Relaxed crystal structures

Ba8HfTi7O24 (I4mm), relaxed in HSE06:
{"group": "I4mm", "cell": {"a": 7.968, "c": 16.46}, "sites": [["Ba", "8c", 0.245, 0.245, 0], ["Ba", "8c", 0.2483, 0.2483, 0.2528], ["Hf", "2a", 0, 0, 0.6261], ["Ti", "2a", 0, 0, 0.132], ["Ti", "2a", 0, 0, 0.3806], ["Ti", "2a", 0, 0, 0.8766], ["Ti", "4b", 0, 0.5, 0.1322], ["Ti", "4b", 0, 0.5, 0.381], ["O", "2a", 0, 0, 0.2421], ["O", "2a", 0, 0, 0.4918], ["O", "2a", 0, 0, 0.7487], ["O", "2a", 0, 0, 0.9888], ["O", "4b", 0, 0.5, 0.2417], ["O", "4b", 0, 0.5, 0.4896], ["O", "8d", 0.2484, 0, 0.3709], ["O", "8d", 0.2485, 0, 0.1215], ["O", "8d", 0.2515, 0, 0.8709], ["O", "8d", 0.2589, 0, 0.6192]]}

BaTiO3 (Pm-3m), relaxed in HSE06:
{"group": "Pm-3m", "cell": {"a": 3.977}, "sites": [["Ba", "1a", 0, 0, 0], ["Ti", "1b", 0.5, 0.5, 0.5], ["O", "3c", 0, 0.5, 0.5]]}

BaAgTiTaO6 (F-43m), relaxed in HSE06:
{"group": "F-43m", "cell": {"a": 7.931}, "sites": [["Ba", "4c", 0.25, 0.25, 0.25], ["Ag", "4d", 0.75, 0.75, 0.75], ["Ti", "4a", 0, 0, 0], ["Ta", "4b", 0.5, 0.5, 0.5], ["O", "24f", 0.2488, 0, 0]]}

Ba2LaAgTi4O12 (I4/mmm), relaxed in HSE06:
{"group": "I4/mmm", "cell": {"a": 7.855, "c": 7.846}, "sites": [["La", "2a", 0, 0, 0], ["Ag", "2b", 0, 0, 0.5], ["Ba", "4c", 0, 0.5, 0], ["Ti", "8f", 0.25, 0.25, 0.25], ["O", "8h", 0.2353, 0.2353, 0], ["O", "16n", 0, 0.2467, 0.2502]]}

BaAgTiNbO6 (F-43m), relaxed in HSE06:
{"group": "F-43m", "cell": {"a": 7.925}, "sites": [["Ba", "4c", 0.25, 0.25, 0.25], ["Ag", "4d", 0.75, 0.75, 0.75], ["Ti", "4a", 0, 0, 0], ["Nb", "4b", 0.5, 0.5, 0.5], ["O", "24f", 0.249, 0, 0]]}

BaPb4O5 (P4/n), relaxed in HSE06:
{"group": "P4/n", "origin": 1, "cell": {"a": 9.096, "c": 5.645}, "sites": [["Ba", "2c", 0, 0.5, 0.2569], ["Pb", "8g", 0.2037, 0.9046, 0.1957], ["O", "2a", 0, 0, 0], ["O", "8g", 0.2095, 0.3974, 0.0111]]}

BaPb4O5 (P4/n), relaxed in HSEsol:
{"group": "P4/n", "origin": 1, "cell": {"a": 8.998, "c": 5.278}, "sites": [["Ba", "2c", 0, 0.5, 0.267], ["Pb", "8g", 0.2012, 0.9025, 0.2109], ["O", "2a", 0, 0, 0], ["O", "8g", 0.2099, 0.3978, 0.0034]]}

BaCdTi2O6 (Fm-3m), relaxed in HSE06:
{"group": "Fm-3m", "cell": {"a": 7.818}, "sites": [["Ba", "4a", 0, 0, 0], ["Cd", "4b", 0.5, 0.5, 0.5], ["Ti", "8c", 0.25, 0.25, 0.25], ["O", "24d", 0, 0.25, 0.25]]}

Ba3CdTi4O12 (Im-3m), relaxed in HSE06:
{"group": "Im-3m", "cell": {"a": 7.882}, "sites": [["Cd", "2a", 0, 0, 0], ["Ba", "6b", 0, 0.5, 0.5], ["Ti", "8c", 0.25, 0.25, 0.25], ["O", "24h", 0, 0.2479, 0.2479]]}

BaAuTiTaO6 (F-43m), relaxed in HSE06:
{"group": "F-43m", "cell": {"a": 7.942}, "sites": [["Ba", "4c", 0.25, 0.25, 0.25], ["Au", "4d", 0.75, 0.75, 0.75], ["Ti", "4a", 0, 0, 0], ["Ta", "4b", 0.5, 0.5, 0.5], ["O", "24f", 0.2488, 0, 0]]}
